Relaxed point defects in Ag2GeS3 (P212121)

Each is one defect in a periodic cell, named by the atoms that it adds and removes. Nearby atoms may have rearranged, and its site needn't be the most stable one. Unless it was free, the lattice is the bulk crystal's, which may come from another functional.

One S vacancy (Ag16Ge8S23, charge -2), relaxed in r2SCAN+rVV10:
47
Lattice="5.1847 -8.9155 0 -5.1847 -8.9155 0 0 0 -11.0263" pbc="T T T"
S -1.743 -12.834 -10.992
Ge 2.033 -14.223 -10.558
Ge 2.399 -5.749 -10.378
S -1.853 -3.387 -10.39
S 3.583 -7.607 -10.227
Ag 2.234 -9.968 -9.771
Ag -2.995 -9.364 -9.827
S -1.709 -7.033 -9.8
Ag -0.553 -12.46 -8.69
Ag -0.181 -3.7 -8.572
S 1.017 -14.389 -8.444
S 1.353 -5.722 -8.428
S -1.22 -10.074 -8.157
Ag 0.181 -16.733 -7.979
S 4.124 -10.043 -7.965
Ag 0.484 -8.179 -8.026
Ag -1.942 -14.445 -6.86
Ag -2.277 -5.201 -6.907
S 1.685 -2.966 -6.598
S 1.559 -11.724 -6.521
Ge -2.268 -10.042 -6.205
Ge 2.955 -10.013 -6.117
S -3.205 -8.091 -5.899
S 1.982 -8.061 -5.888
S -0.547 -5.358 -5.238
S -0.458 -14.229 -4.952
Ge 0.364 -3.397 -4.84
Ge 0.362 -12.211 -4.691
S -0.985 -10.406 -4.372
Ag 0.204 -17.123 -4.252
S 4.166 -10.625 -4.318
Ag 0.414 -7.895 -3.992
Ag 2.948 -5.38 -3.013
Ag -2.08 -5.159 -3.041
S 1.489 -3.345 -2.954
S 1.47 -12.239 -2.767
S 3.39 -7.916 -2.756
Ag -2.96 -9.69 -2.526
S -1.568 -7.553 -2.497
Ag 1.927 -9.784 -2.107
Ag 0.18 -13.887 -1.337
Ag -0.35 -3.285 -1.271
Ge -0.244 -16.427 -1.105
S 0.895 -5.976 -0.996
S -4.586 -9.625 -0.603
Ge -0.498 -7.652 -0.532
S 0.218 -9.707 -0.227

One S vacancy (Ag16Ge8S23, charge -1, atomic moments summing to 0.7 μB), loosely relaxed in r2SCAN+rVV10:
47
Lattice="5.1847 -8.9155 0 -5.1847 -8.9155 0 0 0 -11.0263" pbc="T T T"
Ge 2.005 -14.323 -10.496
S -1.984 -3.445 -10.5
Ge 2.374 -5.72 -10.376
S 3.554 -7.583 -10.115
Ag -2.956 -9.465 -9.785
S -1.71 -7.083 -9.844
Ag 2.163 -9.955 -9.749
Ag -0.53 -12.445 -8.714
Ag -0.293 -3.718 -8.625
S 0.974 -14.439 -8.449
S 1.304 -5.674 -8.436
S -1.158 -10.068 -8.146
S 4.077 -10.125 -8.029
Ag 0.469 -8.107 -8.006
Ag 0.235 -16.859 -7.903
Ag -2.308 -5.213 -6.912
Ag -2.002 -14.38 -6.836
S 1.673 -2.924 -6.609
S 1.541 -11.744 -6.5
Ge -2.238 -10.04 -6.204
Ge 2.946 -10.036 -6.148
S -3.165 -8.07 -5.93
S 2.031 -8.054 -5.888
S -0.558 -5.32 -5.245
S -0.466 -14.208 -4.96
Ge 0.36 -3.36 -4.843
Ge 0.354 -12.198 -4.66
S -0.985 -10.393 -4.351
Ag 0.278 -17.083 -4.251
S 4.164 -10.574 -4.338
Ag 0.393 -7.879 -4.065
Ag -2.142 -5.174 -3.089
Ag 2.981 -5.307 -3.012
S 1.473 -3.306 -2.947
S 1.477 -12.217 -2.737
S 3.549 -7.803 -2.691
Ag -2.965 -9.682 -2.503
S -1.578 -7.545 -2.535
Ag 2.007 -9.679 -2.153
Ag 0.247 -13.962 -1.333
Ag -0.369 -3.35 -1.278
S 0.915 -5.981 -1.027
Ge -0.231 -16.499 -0.909
Ge -0.483 -7.66 -0.591
S -4.568 -9.664 -0.532
S 0.253 -9.709 -0.311
S -1.713 -12.851 0

One Ag vacancy (Ag15Ge8S24, charge -1), loosely relaxed in r2SCAN+rVV10:
47
Lattice="5.1847 -8.9155 0 -5.1847 -8.9155 0 0 0 -11.0263" pbc="T T T"
S -2.089 -3.618 -10.753
S -2.116 -12.529 -10.637
Ge -3.015 -5.57 -10.341
Ge 2.238 -5.626 -10.296
S 3.582 -7.357 -9.858
S -1.637 -7.298 -9.919
Ag 2.156 -9.857 -9.69
Ag -2.958 -9.713 -9.721
Ag -0.38 -12.554 -8.694
Ag -0.491 -3.709 -8.651
S 1.051 -14.583 -8.467
S 1.08 -5.657 -8.41
S 4.082 -10.191 -8.177
S -1.083 -10.098 -8.109
Ag 0.454 -8.141 -7.843
Ag -2.255 -5.379 -6.877
Ag 2.961 -5.227 -6.823
S 1.615 -11.803 -6.571
S -3.548 -11.72 -6.64
Ge 3.013 -10.07 -6.272
Ge -2.199 -9.985 -6.192
S 2.148 -8.074 -5.9
S -2.998 -8.004 -5.818
S -0.479 -5.283 -5.19
S -0.49 -14.234 -5.122
Ge 0.371 -12.237 -4.782
Ge 0.4 -3.296 -4.848
S -0.98 -10.504 -4.366
S 4.22 -10.493 -4.422
Ag 0.398 -16.977 -4.182
Ag 0.386 -8.098 -4.222
Ag 3.009 -5.266 -3.17
Ag -2.136 -5.227 -3.187
S 1.513 -12.18 -2.887
S 1.533 -3.254 -2.943
S -1.478 -7.676 -2.609
S 3.667 -7.731 -2.591
Ag -3.029 -9.651 -2.354
Ag 2.14 -9.698 -2.349
Ag -0.352 -3.627 -1.396
Ag -0.384 -12.566 -1.311
S 0.96 -14.99 -1.139
S 1.005 -6.049 -1.086
Ge -0.404 -16.707 -0.669
Ge -0.389 -7.757 -0.687
S 0.443 -9.772 -0.384
S 0.482 -0.869 -0.394

One Ge vacancy (Ag16Ge7S24, charge -4), relaxed in r2SCAN+rVV10:
47
Lattice="5.1847 -8.9155 0 -5.1847 -8.9155 0 0 0 -11.0263" pbc="T T T"
S -1.886 -12.547 -10.619
Ge 2.317 -5.577 -10.338
S -2.048 -3.706 -10.336
Ge -3.027 -5.651 -10.248
S 3.556 -7.41 -9.954
S -1.599 -7.346 -9.918
Ag 2.179 -9.893 -9.744
Ag -3.058 -9.708 -9.607
S 0.973 -14.731 -8.406
Ag -0.372 -12.52 -8.446
S 1.257 -5.707 -8.401
Ag -0.477 -3.835 -8.332
S 4.133 -10.131 -8.188
S -1.189 -10.062 -8.016
Ag 0.398 -8.141 -7.882
Ag -4.758 -8.217 -7.611
Ag 3.175 -5.643 -6.82
S -3.475 -11.819 -6.608
Ag -2.618 -4.964 -6.598
S 1.338 -11.704 -6.524
Ge 2.821 -10.177 -6.37
Ge -2.123 -10.123 -5.959
S 2.048 -8.144 -5.903
S -3.024 -8.129 -5.735
S -0.534 -5.29 -5.418
S -0.22 -14.47 -5.25
Ge 0.321 -3.323 -4.905
S 4.251 -10.417 -4.633
Ag 0.241 -16.757 -4.227
S -1.012 -10.677 -4.18
Ag 0.36 -8.507 -4.19
Ag -1.79 -13.313 -3.852
Ag -2.2 -5.257 -3.407
S 1.296 -3.348 -2.939
S 1.783 -12.133 -2.764
Ag -3.072 -9.663 -2.702
S -1.438 -7.579 -2.625
S 3.606 -7.701 -2.529
Ag 2.373 -9.799 -2.318
Ag -1.012 -3.241 -1.677
Ag -0.15 -12.484 -1.337
S 0.997 -15.001 -1.103
S 0.942 -5.861 -1.034
Ge -0.364 -16.751 -0.729
Ge -0.341 -7.665 -0.722
S -4.584 -9.806 -0.501
S 0.444 -9.699 -0.412

One interstitial S atom (Ag16Ge8S25, charge -2), loosely relaxed in r2SCAN+rVV10:
49
Lattice="5.1847 -8.9155 0 -5.1847 -8.9155 0 0 0 -11.0263" pbc="T T T"
S -1.988 -12.652 -10.673
Ag -3.849 -11.099 -10.706
S 2.955 -12.418 -10.506
Ge 2.271 -5.735 -10.401
S -3.591 -8.724 -10.297
Ge -3.064 -5.507 -10.189
S 3.591 -7.42 -9.935
Ag 2.173 -9.765 -9.705
S -1.272 -6.77 -9.689
Ag -0.349 -3.662 -8.734
Ag -0.348 -12.357 -8.612
S 1.293 -5.617 -8.405
S 0.968 -14.469 -8.298
S -1.045 -9.976 -8.171
S 4.093 -10.055 -8.075
Ag -4.515 -8.19 -7.981
Ag 0.544 -8.085 -7.759
Ag -2.018 -14.112 -6.869
Ag -2.265 -5.171 -6.794
S -3.519 -11.74 -6.648
S 1.679 -11.645 -6.573
Ge -2.133 -9.993 -6.281
Ge 3.044 -9.916 -6.167
S -3.014 -8.012 -5.911
S 2.103 -7.973 -5.725
S -0.335 -14.115 -5.126
S -0.513 -5.219 -5.115
Ge 0.463 -12.098 -4.771
Ge 0.422 -3.24 -4.818
S -0.997 -10.447 -4.382
S 4.32 -10.37 -4.402
Ag 0.473 -16.779 -4.167
Ag 0.358 -8.162 -3.964
Ag -2.032 -14.05 -3.171
Ag -2.257 -5.259 -3.125
S 1.622 -12.006 -2.906
S 1.566 -3.289 -2.937
S 3.843 -7.456 -2.551
S -1.695 -7.726 -2.475
Ag -3.362 -9.674 -2.294
Ag 2.271 -9.444 -2.11
Ag -0.275 -12.395 -1.366
S 0.981 -6.15 -1.187
Ag -0.396 -3.983 -1.142
S -0.622 -1.303 -1.132
S 0.931 -14.842 -0.965
Ge -0.137 -16.939 -0.577
Ge -0.567 -7.717 -0.551
S 0.368 -9.703 -0.359

One interstitial S atom (Ag16Ge8S25, charge -1, atomic moments summing to 0.7 μB), loosely relaxed in r2SCAN+rVV10:
49
Lattice="5.1847 -8.9155 0 -5.1847 -8.9155 0 0 0 -11.0263" pbc="T T T"
Ag -3.863 -11.115 -10.731
S -2 -12.658 -10.579
S 3.065 -12.426 -10.553
S -3.578 -8.726 -10.299
Ge 2.217 -5.726 -10.331
Ge -3.047 -5.455 -10.226
S 3.593 -7.381 -9.906
S -1.461 -7.004 -9.752
Ag 2.186 -9.747 -9.695
Ag -0.364 -3.637 -8.661
Ag -0.348 -12.386 -8.515
S 1.151 -5.682 -8.388
S 1.018 -14.464 -8.327
S -1.026 -9.997 -8.162
S 4.085 -10.055 -8.057
Ag -4.523 -8.208 -7.972
Ag 0.563 -8.149 -7.695
Ag -2.132 -14.131 -6.834
Ag -2.241 -5.198 -6.788
S -3.519 -11.75 -6.651
S 1.708 -11.654 -6.554
Ge -2.131 -9.998 -6.279
Ge 3.055 -9.919 -6.13
S -3.009 -8.012 -5.922
S 2.145 -7.961 -5.695
S -0.351 -14.109 -5.166
S -0.495 -5.233 -5.103
Ge 0.461 -12.102 -4.774
Ge 0.428 -3.251 -4.818
S -1.003 -10.458 -4.378
S -0.831 -1.453 -4.374
Ag 0.481 -16.742 -4.178
Ag 0.352 -8.172 -4.014
Ag -2.03 -14.042 -3.204
Ag -2.28 -5.256 -3.188
S 1.599 -12.02 -2.892
S 1.567 -3.291 -2.921
S 3.83 -7.454 -2.562
S -1.675 -7.72 -2.511
Ag -3.313 -9.673 -2.359
Ag 2.323 -9.481 -2.161
Ag -0.345 -12.306 -1.347
Ag -0.403 -3.954 -1.284
S 0.989 -6.137 -1.152
S 0.916 -14.771 -0.993
S -0.507 -1.199 -1.019
Ge -0.167 -16.787 -0.595
Ge -0.516 -7.743 -0.62
S 0.416 -9.723 -0.386

One interstitial Ag atom (Ag17Ge8S24, charge +1), loosely relaxed in r2SCAN+rVV10:
49
Lattice="5.1847 -8.9155 0 -5.1847 -8.9155 0 0 0 -11.0263" pbc="T T T"
S -2 -12.492 -10.642
S -2.037 -3.815 -10.567
Ge 2.175 -5.523 -10.353
Ag 0.906 -11.723 -10.253
Ge -2.995 -5.786 -10.269
S -1.62 -7.503 -9.917
S 3.624 -7.174 -9.917
Ag -3.036 -9.926 -9.738
Ag 2.282 -9.36 -9.719
S 1.042 -5.646 -8.459
Ag -0.398 -3.607 -8.546
S 1.1 -14.695 -8.349
Ag -0.617 -12.78 -8.246
S 4.103 -10.082 -8.161
S -1.114 -10.21 -8.109
Ag -4.666 -8.228 -7.769
Ag 0.305 -8.146 -7.829
Ag -2.159 -5.366 -6.82
Ag 2.811 -5.482 -6.735
S 1.672 -11.826 -6.65
S 1.626 -2.85 -6.606
Ge 2.981 -10.047 -6.252
Ge -2.174 -10.073 -6.16
S 2.054 -8.072 -5.952
S -2.985 -8.064 -5.828
S -0.499 -14.237 -5.207
S -0.411 -5.302 -5.136
Ge 0.416 -12.26 -4.845
Ge 0.387 -3.279 -4.809
S -0.908 -10.528 -4.374
S 4.224 -10.432 -4.434
Ag 0.408 -16.868 -4.179
Ag 0.387 -8.031 -4.201
Ag 2.905 -5.226 -3.303
Ag -2.138 -5.26 -3.231
S 1.528 -12.245 -2.933
S 1.52 -3.181 -2.917
Ag 2.241 -9.741 -2.585
S -1.503 -7.697 -2.635
S 3.647 -7.631 -2.649
Ag -3.053 -9.629 -2.34
Ag -0.452 -12.748 -1.492
Ag -0.47 -3.435 -1.409
S 1.022 -15.039 -1.113
S 0.906 -5.888 -1.132
Ge -0.439 -16.693 -0.739
Ge -0.382 -7.674 -0.739
S 0.679 -9.597 -0.556
S 0.373 -0.885 -0.419

One interstitial Ag atom (Ag17Ge8S24, charge +2, atomic moments summing to 0.8 μB), loosely relaxed in r2SCAN+rVV10:
49
Lattice="5.1847 -8.9155 0 -5.1847 -8.9155 0 0 0 -11.0263" pbc="T T T"
S -1.991 -12.473 -10.641
S -2.055 -3.816 -10.519
Ag 0.908 -11.662 -10.28
Ge -2.993 -5.802 -10.254
Ge 2.166 -5.504 -10.342
S -1.619 -7.547 -9.957
S 3.618 -7.155 -9.89
Ag 2.304 -9.325 -9.795
Ag -3.033 -9.978 -9.711
Ag -0.405 -3.605 -8.498
S 1.049 -5.614 -8.441
S 1.105 -14.737 -8.335
Ag -0.593 -12.812 -8.281
S 4.072 -10.089 -8.193
S -1.092 -10.233 -8.093
Ag 0.254 -8.091 -7.908
Ag -4.664 -8.275 -7.753
Ag -2.139 -5.434 -6.811
Ag 2.805 -5.442 -6.686
S 1.681 -11.877 -6.636
S 1.617 -2.822 -6.593
Ge 2.925 -10.035 -6.295
Ge -2.154 -10.071 -6.145
S 1.988 -8.073 -5.996
S -2.985 -8.065 -5.82
S -0.506 -14.267 -5.136
S -0.381 -5.289 -5.133
Ge 0.417 -12.273 -4.831
Ge 0.36 -3.247 -4.8
S 4.207 -10.355 -4.472
S -0.912 -10.549 -4.331
Ag 0.404 -16.772 -4.157
Ag 0.361 -8.081 -4.22
Ag -2.086 -5.239 -3.258
Ag 2.87 -5.192 -3.332
S 1.549 -12.269 -2.907
S 1.47 -3.148 -2.894
S -1.521 -7.688 -2.662
Ag 2.413 -9.874 -2.595
S 3.61 -7.648 -2.615
Ag -3.053 -9.633 -2.371
Ag -0.424 -12.814 -1.458
Ag -0.496 -3.416 -1.36
S 1.013 -15.04 -1.112
S 0.893 -5.848 -1.124
Ge -0.371 -7.662 -0.784
Ge -0.449 -16.687 -0.714
S 0.738 -9.585 -0.668
S 0.391 -0.869 -0.413

One interstitial Ge atom (Ag16Ge9S24, charge +2), loosely relaxed in r2SCAN+rVV10:
49
Lattice="5.1847 -8.9155 0 -5.1847 -8.9155 0 0 0 -11.0263" pbc="T T T"
S -2.192 -12.488 -10.785
S 3.061 -12.468 -10.68
Ge 2.186 -5.588 -10.501
Ge -3.017 -5.524 -10.379
S -1.746 -7.382 -9.991
S 3.571 -7.232 -9.938
Ag -3.182 -9.881 -9.778
Ag 2.301 -9.62 -9.717
Ag -0.315 -3.457 -8.88
Ag -0.53 -12.664 -8.822
S 1.1 -5.485 -8.526
S 1.084 -14.48 -8.438
S -1.315 -10.325 -8.196
S 4.213 -10.011 -8.132
Ag 0.489 -16.934 -7.882
Ge -0.749 -6.864 -7.734
Ag 0.539 -9.05 -7.336
Ag -2.276 -4.891 -6.927
Ag 2.988 -5.286 -6.821
S 1.648 -11.559 -6.656
S 1.541 -2.976 -6.539
Ge -2.311 -10.151 -6.195
Ge 3.211 -9.984 -6.158
S -3.045 -8.101 -5.925
S 2.213 -8 -5.915
S -0.337 -14.194 -5.222
S -0.687 -5.247 -5.101
Ge 0.449 -12.183 -4.821
Ge 0.357 -3.327 -4.702
S -0.97 -10.495 -4.44
S -0.87 -1.499 -4.292
Ag 0.444 -16.816 -4.162
Ag 0.404 -8.09 -4.222
Ag -2.033 -14.063 -3.265
Ag -2.257 -5.288 -3.035
S 1.564 -12.075 -2.927
S 1.551 -3.306 -2.859
S 3.625 -7.602 -2.667
S -1.54 -7.766 -2.632
Ag -3.067 -9.714 -2.359
Ag 2.166 -9.605 -2.284
Ag -0.385 -12.354 -1.393
Ag -0.379 -3.632 -1.322
S 0.935 -14.878 -1.152
S 0.886 -6.084 -1.197
Ge -0.435 -16.624 -0.769
Ge -0.387 -7.855 -0.753
S 0.335 -0.829 -0.504
S 0.487 -9.805 -0.299

One interstitial Ge atom (Ag16Ge9S24, charge +1, atomic moments summing to 0.6 μB), loosely relaxed in r2SCAN+rVV10:
49
Lattice="5.1847 -8.9155 0 -5.1847 -8.9155 0 0 0 -11.0263" pbc="T T T"
S -2.138 -12.47 -10.885
S 2.999 -12.458 -10.679
Ge 2.232 -5.565 -10.595
Ge -3.068 -5.522 -10.342
S -1.728 -7.339 -9.983
S 3.547 -7.245 -9.998
Ag -3.181 -9.902 -9.749
Ag 2.269 -9.598 -9.65
Ag -0.59 -12.687 -8.852
Ag -0.409 -3.442 -8.857
S 1.188 -5.347 -8.628
S 0.99 -14.498 -8.441
S -1.327 -10.368 -8.192
S 4.207 -9.976 -8.105
Ge -0.635 -6.722 -7.864
Ag 0.502 -16.927 -7.848
Ag 0.508 -8.919 -7.357
Ag -2.202 -4.909 -6.936
Ag 2.995 -5.254 -6.84
S 1.686 -11.61 -6.679
S 1.49 -2.979 -6.49
Ge -2.317 -10.168 -6.209
Ge 3.18 -9.997 -6.137
S -3.022 -8.11 -5.912
S 2.262 -8.006 -5.831
S -0.353 -14.204 -5.212
Ge 0.469 -12.198 -4.86
S -0.646 -5.294 -4.939
Ge 0.347 -3.363 -4.63
S -0.956 -10.519 -4.471
S 4.287 -10.452 -4.267
Ag 0.424 -16.906 -4.205
Ag 0.369 -8.082 -4.242
Ag -2.026 -14.071 -3.25
S 1.575 -12.06 -2.957
Ag -2.258 -5.293 -2.973
S 1.569 -3.298 -2.807
S 3.644 -7.619 -2.678
S -1.56 -7.823 -2.613
Ag -3.052 -9.76 -2.346
Ag 2.123 -9.58 -2.299
Ag -0.346 -12.345 -1.459
Ag -0.392 -3.651 -1.275
S 0.949 -14.891 -1.161
S 0.871 -6.088 -1.246
Ge -0.416 -16.647 -0.786
Ge -0.4 -7.854 -0.745
S 0.349 -0.842 -0.479
S 0.497 -9.787 -0.274

S in place of one Ag atom (Ag15Ge8S25, charge +1), loosely relaxed in r2SCAN+rVV10:
48
Lattice="5.1847 -8.9155 0 -5.1847 -8.9155 0 0 0 -11.0263" pbc="T T T"
S -2.097 -12.517 -10.658
S 3.049 -12.515 -10.718
Ge -3.021 -5.586 -10.37
Ge 2.236 -5.585 -10.329
S -1.577 -7.244 -9.952
S 3.526 -7.368 -9.873
Ag 2.159 -9.806 -9.746
Ag -2.851 -9.657 -9.74
Ag -0.371 -12.602 -8.71
Ag -0.48 -3.724 -8.724
S 1.081 -14.608 -8.446
S 1.11 -5.632 -8.424
S -0.964 -10.148 -8.181
S 4.085 -10.142 -8.157
Ag 0.428 -8.088 -7.921
Ag -4.716 -8.191 -7.836
Ag -2.18 -5.434 -6.864
Ag 3.011 -5.222 -6.845
S 1.724 -11.84 -6.559
S -3.534 -11.694 -6.648
Ge -2.097 -9.979 -6.284
Ge 2.882 -9.953 -6.334
S -3.017 -8.06 -5.936
S 2.1 -7.959 -5.924
S -0.44 -14.232 -5.134
S -0.468 -5.178 -5.11
Ge 0.385 -12.221 -4.801
Ge 0.58 -3.293 -4.79
S -0.939 -10.466 -4.419
S 4.138 -10.408 -4.38
Ag 0.34 -8.043 -4.265
S -0.16 -17.508 -3.939
Ag -2.121 -14.113 -3.272
Ag -2.121 -5.186 -3.126
S 1.515 -12.183 -2.889
S 1.581 -3.166 -2.848
S -1.51 -7.642 -2.655
S 3.551 -7.902 -2.538
Ag -3.08 -9.566 -2.382
Ag 1.982 -9.77 -2.233
Ag -0.405 -12.55 -1.351
Ag -0.299 -3.693 -1.276
S 0.905 -15.022 -1.158
S 1.101 -6.083 -1.182
Ge -0.393 -7.733 -0.756
Ge -0.358 -16.768 -0.578
S 0.34 -9.771 -0.351
S 0.526 -0.906 -0.314

S in place of one Ge atom (Ag16Ge7S25, charge +2), relaxed in r2SCAN+rVV10:
48
Lattice="5.1847 -8.9155 0 -5.1847 -8.9155 0 0 0 -11.0263" pbc="T T T"
S -2.098 -12.573 -10.622
S -2.014 -3.573 -10.649
Ge 2.273 -5.675 -10.306
Ge -2.933 -5.549 -10.303
S 3.612 -7.473 -10.025
S -1.612 -7.329 -9.86
Ag 2.091 -9.983 -9.685
Ag -2.924 -9.803 -9.706
Ag -0.369 -12.533 -8.664
Ag -0.371 -3.814 -8.659
S 1.09 -14.524 -8.432
S 1.206 -5.757 -8.366
Ag 0.214 -17.088 -8.083
S 3.957 -10.272 -8.072
S -1.087 -10.171 -8.005
Ag 0.439 -8.177 -7.847
Ag -2.119 -14.124 -6.766
Ag -2.21 -5.565 -6.775
S 1.543 -2.919 -6.59
S 1.816 -11.932 -6.5
Ge -2.339 -10.033 -6.163
S -3.288 -8.026 -6.164
Ge 3 -10.018 -6.094
S 2.068 -8.066 -5.81
S -0.262 -14.162 -5.159
S -0.565 -5.335 -4.968
S 0.434 -12.229 -4.946
Ge 0.328 -3.331 -4.76
Ag 0.316 -16.851 -4.362
S 4.249 -10.445 -4.28
S -1.281 -10.346 -4.238
Ag 0.261 -8.062 -4.194
Ag -2.063 -14.048 -3.155
S 1.392 -12.116 -3.166
Ag -2.265 -5.238 -3.032
S 1.499 -3.287 -2.866
S 3.759 -7.566 -2.693
Ag -2.913 -9.8 -2.517
S -1.614 -7.674 -2.537
Ag 2.171 -9.498 -2.401
Ag -0.455 -12.248 -1.407
Ag -0.298 -3.815 -1.261
S 0.97 -14.728 -1.092
S 1.012 -6.127 -1.104
Ge -0.262 -16.59 -0.806
Ge -0.413 -7.794 -0.663
S -4.488 -9.657 -0.575
S 0.499 -9.813 -0.502

Ag in place of one S atom (Ag17Ge8S23, charge +1), loosely relaxed in r2SCAN+rVV10:
48
Lattice="5.1847 -8.9155 0 -5.1847 -8.9155 0 0 0 -11.0263" pbc="T T T"
S 2.922 -12.636 -10.742
S -2.065 -12.49 -10.531
Ge -3.093 -5.789 -10.493
Ge 2.143 -5.551 -10.34
S -1.576 -7.438 -10.025
S 3.5 -7.246 -9.785
Ag 2.198 -9.729 -9.749
Ag -2.929 -9.913 -9.572
Ag -0.614 -3.652 -8.809
Ag -0.305 -12.733 -8.625
S 0.942 -5.567 -8.474
S 1.2 -14.743 -8.442
S 4.009 -10.143 -8.099
S -0.969 -10.187 -8.045
Ag 0.318 -8.012 -7.925
Ag -4.718 -8.237 -7.806
Ag -2.04 -5.488 -6.908
Ag 2.775 -5.087 -6.875
S 1.544 -2.711 -6.571
S 1.69 -11.967 -6.545
Ge 2.865 -10.073 -6.208
Ge -2.099 -10.069 -6.141
S 1.98 -8.088 -5.92
S -2.924 -8.043 -5.881
S -0.667 -14.334 -5.252
S -0.368 -5.229 -5.115
Ge 0.345 -12.434 -4.832
Ge 0.344 -3.191 -4.734
S 4.143 -10.339 -4.365
S -0.938 -10.675 -4.294
Ag 0.336 -8.311 -4.2
Ag 0.607 -16.678 -4.11
Ag -2.108 -5.466 -3.317
Ag -2.135 -13.985 -3.079
S 1.458 -12.553 -2.883
S 1.443 -3.131 -2.812
S -1.543 -7.798 -2.627
Ag 2.458 -9.678 -2.48
S 3.961 -7.471 -2.47
Ag -3.162 -9.632 -2.214
Ag 0.772 -14.726 -1.681
Ag -0.438 -12.161 -1.258
Ag -0.475 -3.615 -1.319
S 1.015 -6.025 -1.202
Ge -0.309 -7.801 -0.784
S 0.739 -9.764 -0.67
Ge -0.281 -16.62 -0.435
S 0.446 -0.836 -0.178

Ag in place of one S atom (Ag17Ge8S23, charge -1), relaxed in r2SCAN+rVV10:
48
Lattice="5.1847 -8.9155 0 -5.1847 -8.9155 0 0 0 -11.0263" pbc="T T T"
S -2.295 -12.592 -10.623
Ge -3.056 -5.328 -10.55
Ge 2.216 -5.768 -10.374
S -1.775 -3.428 -10.366
S 3.579 -7.503 -10.229
S -1.708 -7.138 -9.856
Ag 2.34 -9.951 -9.805
Ag -3.037 -9.459 -9.796
Ag -0.591 -12.613 -8.67
S 1.079 -14.421 -8.484
Ag -0.103 -3.667 -8.547
S 1.225 -5.87 -8.401
S -1.167 -10.133 -8.195
S 4.192 -9.985 -7.97
Ag 0.479 -8.275 -7.955
Ag 0.237 -16.722 -7.91
Ag 3.2 -5.706 -6.914
Ag -2.218 -5.19 -6.922
S 1.645 -11.732 -6.605
S 1.722 -3.021 -6.627
Ge -2.234 -10.08 -6.261
Ge 3.025 -10.025 -6.119
S -3.12 -8.122 -5.891
S 2.011 -8.104 -5.835
S -0.49 -5.407 -5.24
S -0.384 -14.286 -5.108
Ge 0.395 -12.264 -4.837
Ge 0.43 -3.445 -4.849
S -0.957 -10.508 -4.433
Ag 0.278 -17.217 -4.274
S -0.979 -1.781 -4.304
Ag 0.35 -8.048 -4.032
Ag -2.022 -5.257 -3.209
Ag -1.937 -14.245 -2.989
S 1.568 -3.433 -2.948
S 1.463 -12.288 -2.847
S 3.439 -7.933 -2.821
S -1.648 -7.701 -2.547
Ag -2.983 -9.85 -2.441
Ag 2.006 -9.774 -2.164
Ag 0.78 -14.396 -1.675
Ag -0.714 -12.022 -1.381
Ag -0.245 -3.439 -1.228
Ge -0.309 -16.529 -1.105
S 0.885 -6.124 -1.117
S -4.678 -9.667 -0.553
Ge -0.549 -7.754 -0.609
S 0.303 -9.79 -0.291

Ge in place of one S atom (Ag16Ge9S23, charge -2), loosely relaxed in r2SCAN+rVV10:
48
Lattice="5.1847 -8.9155 0 -5.1847 -8.9155 0 0 0 -11.0263" pbc="T T T"
S -2.222 -12.513 -10.631
Ge 2.116 -5.606 -10.362
S -2.097 -3.617 -10.428
Ge -3.073 -5.568 -10.274
S 3.474 -7.344 -9.966
S -1.737 -7.317 -9.899
Ag 2.201 -9.779 -9.752
Ag -3.017 -9.752 -9.737
Ag -0.515 -12.593 -8.7
Ag -0.365 -3.719 -8.588
S 0.962 -14.602 -8.374
S 1.107 -5.745 -8.394
S 4.185 -10.078 -8.211
S -1.106 -10.112 -8.143
Ag 0.447 -8.183 -7.855
Ag -4.7 -8.138 -7.779
S 1.585 -11.689 -6.758
Ag 3.06 -5.386 -6.818
Ag -2.314 -5.1 -6.824
S -3.466 -11.862 -6.656
Ge 3.034 -10.056 -6.326
Ge -2.125 -10.125 -6.168
S 2.149 -8.083 -5.884
S -3.008 -8.13 -5.847
S -0.433 -5.362 -5.32
S -0.308 -14.241 -5.175
Ge 0.416 -3.374 -4.887
Ge 0.744 -12.281 -4.669
S -0.865 -1.566 -4.563
S -0.929 -10.666 -4.384
Ag 0.4 -16.826 -4.165
Ag 0.398 -8.406 -4.188
Ag -2.143 -5.303 -3.356
Ag -1.925 -13.909 -3.227
S 1.438 -3.308 -2.922
S -1.542 -7.773 -2.631
S 3.648 -7.599 -2.6
Ge 1.787 -12.131 -2.491
Ag -3.08 -9.75 -2.418
Ag 2.316 -9.675 -2.291
Ag -0.855 -3.433 -1.688
Ag -0.391 -12.363 -1.266
S 0.913 -14.947 -1.081
S 0.799 -5.936 -1.104
Ge -0.399 -16.705 -0.703
Ge -0.48 -7.73 -0.69
S 0.414 -0.908 -0.42
S 0.336 -9.716 -0.287

Ge in place of one S atom (Ag16Ge9S23, charge -1, atomic moments summing to 0.6 μB), loosely relaxed in r2SCAN+rVV10:
48
Lattice="5.1847 -8.9155 0 -5.1847 -8.9155 0 0 0 -11.0263" pbc="T T T"
S -2.187 -12.479 -10.674
S 3.07 -12.521 -10.413
Ge 2.122 -5.561 -10.377
Ge -3.033 -5.587 -10.253
S 3.51 -7.267 -9.971
S -1.702 -7.356 -9.918
Ag -3.063 -9.767 -9.705
Ag 2.239 -9.699 -9.722
Ag -0.515 -12.641 -8.717
Ag -0.369 -3.65 -8.566
S 1.003 -14.628 -8.363
S 1.081 -5.693 -8.429
S 4.174 -10.04 -8.157
S -1.116 -10.14 -8.14
Ag 0.398 -8.157 -7.881
Ag -4.675 -8.14 -7.711
S 1.575 -11.724 -6.773
Ag 2.98 -5.348 -6.825
Ag -2.266 -5.118 -6.83
S 1.655 -2.877 -6.619
Ge 2.968 -10.048 -6.303
Ge -2.099 -10.136 -6.145
S 2.082 -8.072 -5.898
S -2.962 -8.137 -5.797
S -0.38 -5.343 -5.329
S -0.388 -14.296 -5.2
Ge 0.381 -3.333 -4.841
Ge 0.697 -12.369 -4.74
S 4.157 -10.521 -4.465
S -0.884 -10.712 -4.357
Ag 0.376 -16.861 -4.208
Ag 0.356 -8.377 -4.207
Ag -2.015 -5.361 -3.367
Ag -2.028 -13.941 -3.261
S 1.429 -3.258 -2.893
Ge 1.896 -12.213 -2.583
S -1.544 -7.801 -2.633
S 3.641 -7.595 -2.638
Ag -3.127 -9.722 -2.429
Ag 2.269 -9.66 -2.259
Ag -0.785 -3.55 -1.582
Ag -0.307 -12.446 -1.262
S 0.963 -14.904 -1.095
S 0.834 -5.952 -1.134
Ge -0.421 -16.64 -0.736
Ge -0.451 -7.739 -0.712
S 0.469 -9.704 -0.364
S 0.383 -0.835 -0.42
